Relaxed point defects in TaHf2AlC2 (P63/mmc)

Each is one defect in a periodic cell, named by the atoms that it adds and removes. Nearby atoms may have rearranged, and its site needn't be the most stable one. Unless it was free, the lattice is the bulk crystal's, which may come from another functional.

One interstitial He atom (Al14C28HeHf28Ta14), relaxed in r2SCAN with the lattice free:
85
Lattice="6.4595 5.5941 0 1.6149 -8.3912 0 0 0 -19.3654" pbc="T T T"
C 1.615 -4.674 -18.087
C 4.847 -4.669 -18.104
C 3.23 -1.865 -18.112
C 6.47 -1.859 -18.087
C 1.604 0.938 -18.087
C 4.85 0.937 -18.104
C 6.453 3.731 -18.104
Hf 1.615 -6.526 -16.867
Hf 3.239 -3.724 -16.889
Hf 6.447 -3.734 -16.864
Hf 1.615 -0.943 -16.889
Hf 4.836 -0.927 -16.889
Hf 3.24 1.856 -16.864
Hf 6.462 1.878 -16.864
He 1.615 -6.526 -14.661
Al 3.737 -5.271 -14.526
Al 1.713 -2.892 -14.528
Al 4.878 -2.665 -14.528
Al 3.098 -0.038 -14.528
Al 5.927 0.278 -14.526
Al 4.845 2.797 -14.528
Al 6.486 4.994 -14.526
Hf 1.615 -6.526 -12.178
Hf 3.239 -3.724 -12.166
Hf 6.446 -3.734 -12.191
Hf 1.615 -0.943 -12.166
Hf 4.836 -0.927 -12.166
Hf 3.24 1.855 -12.191
Hf 6.463 1.878 -12.191
C 1.615 -4.673 -10.967
C 4.847 -4.668 -10.951
C 6.469 -1.859 -10.967
C 1.605 0.938 -10.967
C 4.849 0.937 -10.951
C 6.453 3.731 -10.951
C 3.23 -1.865 -10.944
Ta 3.23 -5.597 -9.674
Ta 1.615 -2.802 -9.67
Ta 4.849 -2.794 -9.67
Ta 8.071 -2.796 -9.674
Ta 3.226 0.002 -9.67
Ta 6.462 0.002 -9.674
Ta 4.845 2.797 -9.675
C 1.615 -6.526 -8.378
C 3.23 -3.73 -8.379
C 6.459 -3.729 -8.38
C 1.615 -0.932 -8.379
C 4.845 -0.932 -8.379
C 3.23 1.864 -8.38
C 6.46 1.865 -8.38
Hf 1.616 -4.662 -7.162
Hf 4.846 -4.661 -7.163
Hf 3.23 -1.865 -7.162
Hf 6.459 -1.863 -7.162
Hf 1.614 0.932 -7.162
Hf 4.844 0.933 -7.163
Hf 6.46 3.728 -7.163
Al 3.23 -5.593 -4.845
Al 1.614 -2.799 -4.845
Al 4.847 -2.797 -4.845
Al 0.001 -0.001 -4.845
Al 3.229 0.002 -4.845
Al 6.458 0 -4.845
Al 4.845 2.797 -4.845
Hf 1.616 -4.662 -2.528
Hf 4.845 -4.661 -2.527
Hf 3.23 -1.865 -2.528
Hf 6.459 -1.863 -2.528
Hf 1.614 0.931 -2.528
Hf 4.844 0.933 -2.527
Hf 6.459 3.728 -2.527
C 1.615 -6.526 -1.311
C 3.23 -3.73 -1.311
C 6.459 -3.729 -1.31
C 1.614 -0.932 -1.311
C 4.845 -0.932 -1.311
C 3.229 1.864 -1.31
C 6.46 1.864 -1.31
Ta 3.229 -5.599 -0.015
Ta 1.615 -2.802 -0.02
Ta 4.849 -2.795 -0.02
Ta 8.071 -2.794 -0.015
Ta 3.226 0.002 -0.02
Ta 6.464 0.002 -0.015
Ta 4.845 2.797 -0.015
